Relaxed structures from a DFT study of the aqueous cleavage of the Si-O bond of Si(OH)3-OAs(OH)2 (a cluster model of arsenic-doped oxide) by HF; 3 further explicit waters

They can include metastable forms and fragments. Learned potentials proposed many of the starting structures.

The reactants' complex (1 As, 1 F, 12 H, 9 O and 1 Si atoms, singlet), relaxed in B3LYP-D4 in a continuum of water:
24
pbc="F F F"
O 1.994 -0.217 0.875
As 1.463 -1.733 0.043
O 0.576 -2.257 1.546
O -0.008 -1.084 -0.801
Si -0.598 0.144 -1.697
O -0.089 1.592 -1.119
O -2.221 -0.012 -1.74
O -0.032 0.17 -3.233
F -3.294 -0.95 0.518
O 2.741 1.649 -0.96
O -0.053 1.425 1.589
O -1.589 -0.729 2.151
H 2.423 0.395 0.217
H 0.454 -3.222 1.532
H -0.152 1.707 -0.138
H -2.667 -0.364 -0.933
H -0.291 -0.543 -3.835
H -2.521 -0.856 1.257
H 3.156 1.331 -1.776
H 1.793 1.768 -1.185
H 0.165 2.136 2.21
H 0.761 0.866 1.499
H -0.859 -1.371 1.949
H -1.152 0.154 2.032

The products' complex (1 As, 1 F, 12 H, 9 O and 1 Si atoms, singlet), relaxed in B3LYP-D4 in a continuum of water:
24
pbc="F F F"
O 1.446 -1.077 -0.377
As 1.966 0.453 -1.213
O 2.533 1.391 0.247
O 0.394 1.352 -1.185
Si -1.609 -0.032 1.396
O -0.197 -0.657 1.913
O -2.356 -1.102 0.438
O -1.41 1.456 0.778
F -2.614 0.179 2.635
O 1.543 1.103 2.781
O -0.844 -2.011 -1.602
O -1.176 0.275 -3.107
H 0.96 -0.926 0.468
H 3.505 1.386 0.269
H 0.452 -0.025 2.351
H -1.852 -1.495 -0.323
H -0.71 1.515 0.071
H -0.179 1.032 -1.938
H 1.963 1.234 1.895
H 2.248 0.76 3.352
H 0.063 -1.824 -1.257
H -0.857 -2.947 -1.853
H -1.172 -0.616 -2.687
H -2.095 0.578 -3.05

An intermediate (1 As, 1 F, 12 H, 9 O and 1 Si atoms, singlet), relaxed in B3LYP-D4 in a continuum of water:
24
pbc="F F F"
O -1.178 2.191 -1.531
As -1.956 1.338 -0.108
O -2.167 -0.289 -0.946
O -0.34 0.952 0.519
Si 0.102 0.206 1.956
O 0.64 1.116 3.254
O 1.745 0.049 1.258
O -0.004 -1.478 2.07
F -1.507 0.348 2.576
O -0.304 -2.297 -0.618
O 1.029 1.089 -2.67
O 1.764 -0.811 -1.08
H -1.856 2.628 -2.075
H -3.112 -0.515 -0.983
H 1.587 1.313 3.227
H 2.351 -0.493 1.786
H -0.817 -1.775 2.504
H 0.196 1.488 -2.308
H -1.028 -1.654 -0.808
H -0.199 -2.224 0.357
H 0.792 0.745 -3.545
H 1.479 -0.063 -1.716
H 1.807 -0.405 -0.093
H 0.977 -1.46 -1.025
